Relaxed surfaces of SnO13Al2Ti2SiGe (P3)

Miller indices refer to the conventional cell with roughly a = 4.9 Å, c = 11.0 Å. A slab's termination, or an adsorbate's site, needn't be the most stable one. Unless it was free, the lattice is the bulk crystal's, which may come from another functional.

A (10-12) slab (8 Al, 4 Ge, 52 O, 4 Si, 4 Sn and 8 Ti atoms), relaxed in r2SCAN with the first 30 atoms held:
80
Lattice="4.8947 0 0 0 13.9013 0 0 0 27.7288" pbc="T T F"
O 3.212 7.791 11.41
O 4.068 10.587 11.72
O 3.273 13.102 11.873
Ti 2.447 6.205 12.021
O 2.447 1.705 12.124
Sn 0 8.732 12.183
Ti 2.447 11.252 12.339
O 1.579 4.386 12.385
O 0.808 6.867 12.611
O 1.711 9.654 12.934
Al 0 5.204 13.034
O 0.737 12.168 13.087
Ge 2.447 3.063 13.169
O 4.119 3.538 13.487
O 3.322 6.06 13.66
O 4.011 8.78 14.069
O 3.332 11.296 14.22
Si 0 11.757 14.51
O 1.645 2.621 14.679
Al 2.447 9.675 14.692
O 0.764 5.206 14.77
O 1.62 8.002 15.08
O 0.825 10.517 15.232
Ti 0 3.62 15.381
Sn 2.447 6.147 15.543
O 0 13.022 15.484
O 4.026 1.801 15.744
Ti 0 8.667 15.698
O 3.256 4.282 15.97
O 4.158 7.069 16.293
O 3.888 0.005 7.382
O 3.258 2.535 7.685
O 1.471 7.705 8.044
O 0.851 10.428 7.959
Al 2.514 0.906 8.12
O 1.658 13.116 8.238
Si 4.652 2.841 8.305
O 0.85 1.688 8.394
Ti 0.226 8.802 8.585
O 0.153 4.256 8.809
Ti 4.861 13.632 8.792
Sn 2.371 11.197 8.92
O 4.008 6.944 8.99
O 3.283 9.408 9.043
O 4.093 12.142 9.55
Al 2.471 7.78 9.583
O 3.237 0.85 9.782
Ge 0.016 5.724 9.824
O 1.691 6.101 10.157
O 0.911 8.694 10.323
O 1.522 11.366 10.745
O 0.895 13.855 10.801
Si 2.432 0.425 11.165
O 4.102 5.185 11.305
Al 4.882 12.273 11.336
Al 2.457 2.607 16.393
O 3.185 9.632 16.443
Ge 0.01 0.486 16.526
O 1.648 0.983 16.943
O 0.913 3.477 16.989
O 1.517 6.162 17.391
O 0.871 8.771 17.529
Si 2.432 9.166 17.835
O 4.035 13.888 18.014
Al 4.854 7.14 18.126
O 3.279 2.707 18.155
O 3.283 8.009 18.587
O 4.04 5.502 18.675
Sn 0.061 3.709 18.798
O 2.317 10.519 18.795
Ti 2.465 1.244 18.955
Ti 2.201 6.104 19.116
Ge 2.8 12.031 19.34
O 1.589 13.249 19.272
O 0.768 1.771 19.48
Al 4.838 0.082 19.666
O 1.594 4.467 19.745
O 0.95 7.191 19.666
O 4.219 12.316 20.189
O 3.443 0.967 20.369

A (11-22) slab (10 Al, 5 Ge, 65 O, 5 Si, 5 Sn and 10 Ti atoms), relaxed in r2SCAN with the first 34 atoms held:
100
Lattice="8.4779 0 0 0 12.0553 0 0 0 25.3669" pbc="T T F"
O 4.188 5.34 10.747
O 7.15 5.316 10.693
Sn 0 1.989 11.268
O 4.239 7.929 11.307
O 1.428 10.656 11.823
O 4.277 10.694 11.908
O 7.012 10.683 11.883
Si 4.239 6.47 11.955
Ti 2.826 0.069 12.121
O 2.774 3.709 12.215
Al 5.652 11.963 12.193
O 5.737 3.732 12.267
O 8.445 3.769 12.349
O 4.277 1.187 12.461
O 7.001 1.204 12.501
O 1.438 1.232 12.562
Al 7.065 5.063 12.58
Ti 1.413 4.894 12.655
O 5.618 6.274 12.849
Ge 0 10.488 12.848
O 2.911 6.31 12.93
O 8.427 6.333 12.984
Sn 4.239 2.983 13.505
O 0 8.922 13.544
O 5.667 11.65 14.06
O 0.038 11.687 14.144
O 2.773 11.677 14.12
Si 0 7.464 14.192
Al 1.413 0.901 14.429
Ti 7.065 1.062 14.358
O 1.498 4.726 14.503
O 7.013 4.703 14.451
O 4.206 4.763 14.586
O 0.038 2.18 14.697
O 4.251 8.822 7.148
O 1.371 8.487 7.342
O 6.965 8.689 7.32
O 8.396 2.257 7.466
Ti 2.769 9.588 7.737
Al 5.631 9.774 7.743
O 4.261 11.143 7.716
O 3.052 2.045 7.805
O 5.435 2.063 7.847
O 1.796 11.191 8.029
O 6.704 11.261 8.01
Ti 1.367 2.95 8.188
Al 7.006 3.065 8.213
Si 4.234 3.273 8.267
Ge 8.37 8.524 8.262
O 2.912 4.338 8.422
O 5.6 4.31 8.403
O 8.427 4.467 8.513
Sn 4.275 0.646 8.872
O 8.395 7.081 9.24
O 0.058 9.82 9.504
O 5.669 9.606 9.604
Si 0.009 5.578 9.714
O 2.807 9.581 9.686
Ti 7.081 11.166 9.733
Al 1.454 11.001 9.855
O 7.014 2.73 10.004
O 1.453 2.753 10.001
O 4.19 2.895 9.961
O 0.077 0.259 10.125
O 2.802 0.195 10.241
O 5.655 0.246 10.314
Al 2.783 4.142 10.342
Ti 5.716 4.026 10.452
O 1.374 5.325 10.623
Ge 4.283 9.484 10.644
O 2.769 2.23 14.758
O 5.667 2.283 14.791
Ti 5.658 5.896 14.88
Al 2.832 6.026 14.851
O 1.379 7.297 15.088
O 7.151 7.305 15.136
Ge 4.252 11.452 15.112
O 4.212 7.269 15.204
O 4.311 9.867 15.749
Sn 0.01 4.052 15.845
O 6.904 0.533 16.345
O 4.257 0.622 16.407
O 1.342 0.726 16.361
Si 4.304 8.409 16.445
Al 5.662 1.908 16.56
Ti 2.736 2.082 16.577
O 5.857 5.603 16.731
O 2.705 5.679 16.709
O 8.44 5.753 16.919
O 1.507 3.247 17.041
Al 7.07 7.1 16.981
Ti 1.403 7.23 17.03
O 7.288 2.82 17.053
Ge 8.294 1.212 17.278
O 4.357 2.967 17.256
O 5.621 8.099 17.304
O 2.905 8.273 17.289
O 8.455 8.061 17.616
Sn 4.228 4.979 17.846
O 0.053 0.9 18.912

A (11-20) slab (10 Al, 5 Ge, 65 O, 5 Si, 5 Sn and 10 Ti atoms), relaxed in r2SCAN with the first 32 atoms held:
100
Lattice="8.4779 0 0 0 11.0169 0 0 0 26.2577" pbc="T T F"
O 1.379 3.276 11.419
O 4.277 9.801 11.445
O 7.15 3.276 11.507
O 7.001 9.801 11.49
O 4.188 3.276 11.566
O 1.438 9.801 11.556
O 2.774 1.19 12.245
O 5.737 1.19 12.302
O 2.773 7.697 12.326
O 5.667 7.697 12.26
O 8.445 1.19 12.392
O 0.038 7.697 12.353
Sn 4.239 0.002 13.129
Ti 1.413 2.093 13.129
Al 7.065 2.279 13.129
Si 4.239 3.818 13.129
O 4.239 5.414 13.129
Ge 4.239 7.127 13.129
Al 1.413 8.741 13.129
Ti 7.065 8.917 13.129
O 5.618 3.276 13.866
O 0.038 9.801 13.893
O 2.762 9.801 13.937
O 2.911 3.276 13.954
O 8.427 3.276 14.013
O 5.677 9.801 14.003
O 1.498 1.19 14.749
O 7.013 1.19 14.692
O 1.428 7.697 14.707
O 4.206 1.19 14.839
O 4.277 7.697 14.8
O 7.012 7.697 14.773
O 0.001 1.616 7.249
O 0.048 8.148 7.238
O 2.8 1.029 7.388
O 5.714 1.253 7.439
O 5.703 7.671 7.361
O 2.765 7.849 7.376
Ti 1.463 1.953 8.141
O 4.164 5.502 8.149
Ge 4.191 7.311 8.141
Ti 7.107 8.619 8.137
Al 7.067 2.061 8.236
Al 1.436 8.72 8.229
Sn 4.355 0.16 8.336
Si 4.256 4.085 8.769
O 0.067 9.865 8.941
O 5.653 3.407 9.044
O 2.792 9.828 9.022
O 5.685 9.795 9.012
O 2.89 3.339 9.079
O 8.382 3.269 9.107
O 1.482 1.185 9.832
O 6.996 1.164 9.828
O 1.44 7.677 9.797
O 7.06 7.683 9.844
O 4.284 7.705 9.892
O 4.197 1.266 10.024
Si -0.001 3.802 10.645
Al 5.658 8.784 10.622
Ti 2.836 8.936 10.643
Sn 0.011 10.969 10.639
Ti 5.692 2.102 10.741
Al 2.781 2.239 10.706
O 0.005 5.404 10.699
Ge 0.039 7.113 10.697
Si 8.445 3.856 15.55
Ti 2.771 8.929 15.528
Sn 8.466 0.062 15.619
Ti 5.645 2.084 15.596
Al 2.828 2.234 15.615
O 0.002 5.447 15.555
Ge 8.477 7.169 15.645
Al 5.707 8.792 15.564
O 1.344 3.309 16.319
O 4.282 9.726 16.266
O 4.187 3.296 16.411
O 7.127 3.315 16.369
O 1.449 9.833 16.433
O 7.025 9.819 16.412
O 2.759 1.202 17.204
O 5.713 1.172 17.19
O 2.694 7.61 17.213
O 5.714 7.694 17.184
O 8.416 1.158 17.325
O 0.076 7.732 17.3
Ge 4.223 6.904 17.426
Sn 4.127 10.893 17.916
Al 7.035 2.343 17.982
Si 4.278 3.707 18.029
Ti 1.37 2.434 18.064
O 4.369 5.376 18.079
Al 1.418 8.987 18.062
Ti 7.029 9.115 18.143
O 5.612 3.167 18.713
O 2.861 3.345 18.737
O 2.784 9.791 18.826
O 8.43 2.951 18.948
O 5.681 10.039 18.876
O 0.009 9.479 19.033

A (11-21) slab (10 Al, 5 Ge, 65 O, 5 Si, 5 Sn and 10 Ti atoms), relaxed in r2SCAN with the first 33 atoms held:
100
Lattice="8.4779 0 0 -4.2389 11.2855 0 0 0 26.5482" pbc="T T F"
Al -2.826 9.595 11.407
Ti 2.826 9.767 11.368
Ge 0 8.019 11.757
O 4.277 10.795 11.923
O -1.477 10.805 11.966
O 1.438 10.819 12.031
O 0 6.347 12.128
O 1.498 2.043 12.237
O 7.013 2.031 12.181
O 4.206 2.063 12.325
Si 0 4.788 12.474
Ti 5.652 3.105 12.848
Al 2.826 3.286 12.808
O -2.811 8.918 13.174
O 2.773 8.932 13.239
Sn 0 1.063 13.302
O 1.379 4.419 13.312
O 0.038 8.938 13.265
O -1.328 4.438 13.398
O 4.188 4.451 13.455
Al 1.413 10.125 13.796
Ti -1.413 10.297 13.758
Ge 4.239 8.549 14.146
O 4.277 0.04 14.312
O 7.001 0.05 14.355
O 1.438 0.064 14.42
O 4.239 6.877 14.517
O 2.774 2.562 14.571
O 5.737 2.574 14.626
O -0.033 2.594 14.714
Si 4.239 5.319 14.863
Ti 1.413 3.636 15.237
Al -1.413 3.817 15.197
O 0.141 3.655 6.203
O 4.131 1.471 7.261
O 6.913 0.562 7.487
O 1.062 1.472 7.561
Si 0.258 3.02 7.615
Ti 5.725 1.824 7.969
Al 2.878 2.311 8.175
O 0.024 8.215 8.219
O 7.28 3.096 8.478
O -2.803 7.804 8.47
O 2.771 7.974 8.453
Sn -0.013 0.119 8.697
O 1.495 3.518 8.658
O 4.207 3.501 8.718
Ti -1.407 8.892 8.939
Al 1.42 8.991 9.043
Ge 4.172 7.539 9.335
O -2.8 10.298 9.502
O 0.045 10.281 9.477
O 2.727 10.272 9.611
O 2.755 1.514 9.813
O 5.716 1.504 9.814
O 4.218 5.91 9.927
O -0.022 1.578 10.093
Si 4.253 4.331 10.107
Al 7.039 2.756 10.366
Ti 1.432 2.685 10.48
Sn 4.241 0.491 10.828
O -1.462 8.387 10.845
O 1.424 8.355 10.81
O 5.644 3.9 10.937
O 4.276 8.461 10.899
O -0.072 3.946 11.071
O 2.93 3.932 11.065
O 1.423 9.421 15.599
Sn 4.265 1.662 15.699
O 5.62 5.002 15.721
O -1.462 9.425 15.674
O 4.282 9.47 15.676
O 2.913 4.986 15.777
O -0.03 4.916 15.855
Ti 2.752 10.711 16.069
Al -2.771 10.612 16.181
Ge -0.019 9.006 16.589
O 0.055 0.468 16.84
O 2.815 0.578 16.785
O 5.702 0.579 16.79
O 0.09 7.338 16.891
O 1.598 3.038 17.049
O 6.912 3.083 16.988
O 4.212 3.103 17.161
Si 0.056 5.776 17.296
Al 2.826 4.424 17.536
Ti 5.61 4.528 17.596
Sn -0.046 2.306 17.976
O 1.374 5.328 18.095
O -1.339 5.471 18.099
O 0.051 9.949 18.076
O -2.789 9.985 18.087
O 2.766 9.996 18.162
O 4.2 5.216 18.376
Ti 2.901 0.118 18.539
Al 1.446 11.27 18.505
Ge 4.241 10.931 18.587
O 7.217 0.952 19.111
O 1.253 0.958 19.173
O 4.331 0.726 19.379

A (2-1-11) slab (10 Al, 5 Ge, 65 O, 5 Si, 5 Sn and 10 Ti atoms), relaxed in r2SCAN with the first 41 atoms held:
100
Lattice="8.4779 0 0 4.2389 11.2855 0 0 0 28.0514" pbc="T T F"
O 8.478 4.224 11.729
O 1.379 1.976 11.985
O 4.188 1.944 12.128
O 7.15 1.957 12.071
Ge 8.478 5.896 12.1
O 7.013 11.046 12.339
O 9.976 11.034 12.394
Al 5.652 7.472 12.45
Ti 11.304 7.644 12.488
O 4.206 11.014 12.483
Sn 8.478 9.695 12.944
Ti 1.413 0.451 13.398
Al 7.065 0.632 13.438
O 4.277 8.341 13.426
O 7.001 8.331 13.469
O 9.916 8.317 13.534
Si 4.239 2.135 13.772
O 2.773 6.096 13.829
O 5.667 6.11 13.765
O 8.516 6.09 13.855
O 4.239 3.693 14.118
O 5.618 1.445 14.374
O 2.911 1.426 14.46
O 8.427 1.414 14.517
Ge 4.239 5.365 14.489
O 11.252 10.516 14.728
Al 9.891 6.941 14.839
O 5.737 10.503 14.783
Ti 7.065 7.113 14.877
O 8.445 10.484 14.872
Sn 4.239 9.164 15.333
Al 2.826 0.102 15.827
O 8.516 7.81 15.815
Ti 9.891 11.206 15.787
O 5.677 7.786 15.923
O 11.24 7.8 15.858
Si 8.478 1.604 16.161
O 4.277 5.559 16.244
O 7.012 5.565 16.218
O 9.906 5.579 16.154
O 8.478 3.162 16.507
O 8.489 1.58 7.625
O 3.057 2.48 7.698
Ti 1.506 1.813 8.599
Al 7.213 1.747 8.835
Si 3.999 3.081 8.935
O 8.507 7.652 8.965
O 5.536 2.366 9.11
O 4.211 4.673 9.096
O 5.688 7.047 9.06
O 2.756 7.171 9.079
Ge 4.171 6.374 9.644
O 7.055 0.226 9.807
O 1.489 0.317 9.781
O 8.46 2.598 9.812
O 2.849 2.606 10.021
Ti 7.08 7.887 9.956
Al 9.908 7.91 10.06
O 4.163 0.29 10.174
Sn 4.27 10.268 10.638
Ti 5.536 0.89 10.973
O 5.679 8.906 11.019
O 11.231 8.9 11.033
Al 2.807 1.141 11.074
O 8.518 8.843 11.082
O 7.006 6.59 11.422
O 9.916 6.595 11.382
Si 8.48 2.673 11.46
O 4.261 6.61 11.463
O 1.371 0.911 16.75
O 4.2 0.906 16.822
O 7.136 0.881 16.83
Ge 8.483 4.824 16.951
O 7.046 9.94 17.129
O 9.923 9.872 17.143
Al 5.705 6.473 17.233
Ti 2.783 6.626 17.242
O 4.191 9.968 17.313
Sn 8.45 8.599 17.606
O 4.275 7.219 18.12
O 7.023 7.357 18.31
O 9.913 7.385 18.342
Ti 5.798 10.608 18.338
Al 11.115 10.605 18.301
Si 4.261 1.031 18.488
O 2.664 4.979 18.547
Ge 4.21 4.281 18.628
O 5.722 5.073 18.566
O 8.55 5.097 18.684
O 4.343 2.643 18.894
O 5.601 0.369 19.018
O 2.853 0.492 19.064
O 5.65 9.469 19.633
Al 9.893 6.155 19.722
O 11.448 9.65 19.722
Ti 7.013 6.24 19.847
Sn 4.118 8.094 20.01
O 2.827 6.714 20.582
O 5.664 6.952 20.721
O 8.486 6.458 20.763
